Relaxed structures: Fm-3m SrS(100) on Fdd2 Ba3P4(110)

4 cells of SrS(100) on 1 of Ba3P4(110), with [001] along [001]; the film is strained by +2.6% and −2.5% in the plane and +0.2% along its normal. The learned potential PET-MAD placed the film on the substrate, for up to three pairs of terminations. DFT then relaxed up to 6 Å on each side of the interface, with the rest of the substrate held and the rest of the film rigid, and the same atoms of each slab alone.

The interface (24 Ba, 32 P, 24 S and 24 Sr atoms), relaxed in r2SCAN+rVV10:
104
Lattice="6.1838 0 0 0 11.7431 0 0 0 53.76" pbc="T T F"
P 0.297 8.518 6.911
Ba 1.533 5.775 7.635
Ba 0.134 11.534 7.623
P 6.12 2.965 8.537
P 4.807 4.76 8.592
P 1.632 8.858 8.607
Ba 4.671 8.109 9.435
Ba 3.097 2.466 9.787
P 6.155 1.508 10.333
P 4.7 11.541 10.274
P 1.533 7.465 10.458
Ba 1.596 10.559 11.413
Ba 0.042 4.645 11.507
P 0.13 7.81 12.16
P 3.222 3.838 12.627
Ba 3.145 7.019 13.266
Ba 4.691 1.049 13.386
P 4.6 4.169 14.338
P 1.676 0.127 14.386
P 3.054 10.128 14.409
Ba 1.549 3.485 15.268
Ba 0.003 9.356 15.268
P 3.054 8.584 16.127
P 4.6 2.8 16.198
P 1.676 6.842 16.151
Ba 4.691 5.92 17.15
Ba 3.145 11.694 17.27
P 3.222 3.132 17.909
P 0.13 10.903 18.376
Ba 0.053 2.341 19.015
Ba 1.599 8.114 19.135
P 4.768 7.192 20.135
P 1.508 11.234 20.087
P 6.146 5.45 20.158
Ba 3.095 4.678 21.017
Ba 4.641 10.55 21.017
P 4.768 2.164 21.899
P 6.146 3.906 21.876
P 1.508 9.865 21.947
Ba 1.599 1.242 22.899
Ba 0.053 7.016 23.019
P 0.13 10.197 23.658
P 3.185 6.248 23.985
Ba 4.663 3.467 24.843
Ba 3.11 9.384 24.837
P 4.574 6.591 25.713
P 3.07 0.75 25.991
P 1.633 2.472 26.067
Ba 0.05 11.566 26.606
Ba 1.528 5.843 26.675
P 4.692 5.288 27.559
P 3.124 11.075 27.793
P 1.745 9.313 27.914
Ba 4.658 8.287 28.618
Ba 3.575 2.54 28.665
P 3.19 5.564 29.132
Sr 1.343 8.764 31.649
S 4.413 8.748 31.741
S 1.225 0.013 31.765
S 4.29 2.796 31.787
Sr 1.171 2.95 31.941
S 1.137 5.846 31.942
Sr 4.302 5.769 31.881
Sr 4.322 11.64 31.863
S 1.212 2.883 34.843
Sr 4.302 2.873 34.836
Sr 1.214 5.851 34.839
Sr 4.349 8.735 34.793
S 1.262 8.775 34.763
Sr 1.229 11.679 34.784
S 4.32 11.677 34.809
S 4.295 5.802 34.864
Sr 1.227 2.881 37.828
S 4.319 2.881 37.828
S 1.227 5.817 37.828
Sr 4.319 5.817 37.828
Sr 1.227 8.752 37.828
S 4.319 8.752 37.828
S 1.227 11.688 37.828
Sr 4.319 11.688 37.828
S 1.227 2.881 40.847
Sr 4.319 2.881 40.847
Sr 1.227 5.817 40.847
S 4.319 5.817 40.847
S 1.227 8.752 40.847
Sr 4.319 8.752 40.847
Sr 1.227 11.688 40.847
S 4.319 11.688 40.847
Sr 1.234 2.883 43.868
S 4.32 2.886 43.852
S 1.228 5.821 43.852
Sr 4.326 5.819 43.868
Sr 1.234 8.755 43.868
S 4.32 8.757 43.852
S 1.228 11.693 43.852
Sr 4.326 11.691 43.868
Sr 4.322 2.882 46.809
Sr 1.23 5.818 46.809
Sr 4.322 8.754 46.809
Sr 1.23 11.69 46.809
S 1.23 2.884 46.855
S 4.322 5.82 46.855
S 1.23 8.755 46.855
S 4.322 11.691 46.855

The strained slab of Fm-3m SrS(100) alone (24 S and 24 Sr atoms), relaxed in r2SCAN+rVV10:
48
Lattice="6.1838 0 0 0 11.7431 0 0 0 28.8" pbc="T T F"
Sr 1.232 2.88 6.93
S 4.324 2.881 6.884
S 1.232 5.817 6.884
Sr 4.324 5.816 6.93
Sr 1.232 8.752 6.93
S 4.324 8.753 6.884
S 1.232 11.689 6.884
Sr 4.324 11.688 6.93
S 1.23 2.882 9.885
Sr 4.322 2.881 9.868
Sr 1.23 5.817 9.868
S 4.321 5.818 9.885
S 1.23 8.754 9.885
Sr 4.322 8.753 9.868
Sr 1.23 11.688 9.868
S 4.321 11.69 9.885
Sr 1.228 2.88 12.889
S 4.32 2.88 12.889
S 1.228 5.816 12.889
Sr 4.32 5.816 12.889
Sr 1.228 8.752 12.889
S 4.32 8.752 12.889
S 1.228 11.688 12.889
Sr 4.32 11.688 12.889
S 1.228 2.88 15.909
Sr 4.32 2.88 15.909
Sr 1.228 5.816 15.909
S 4.32 5.816 15.909
S 1.228 8.752 15.909
Sr 4.32 8.752 15.909
Sr 1.228 11.688 15.909
S 4.32 11.688 15.909
Sr 1.235 2.883 18.93
S 4.322 2.885 18.913
S 1.23 5.821 18.913
Sr 4.327 5.819 18.93
Sr 1.235 8.754 18.93
S 4.322 8.757 18.913
S 1.23 11.693 18.913
Sr 4.327 11.69 18.93
S 1.232 2.883 21.916
Sr 4.323 2.882 21.87
Sr 1.231 5.817 21.87
S 4.324 5.819 21.916
S 1.232 8.755 21.916
Sr 4.323 8.753 21.87
Sr 1.231 11.689 21.87
S 4.324 11.691 21.916
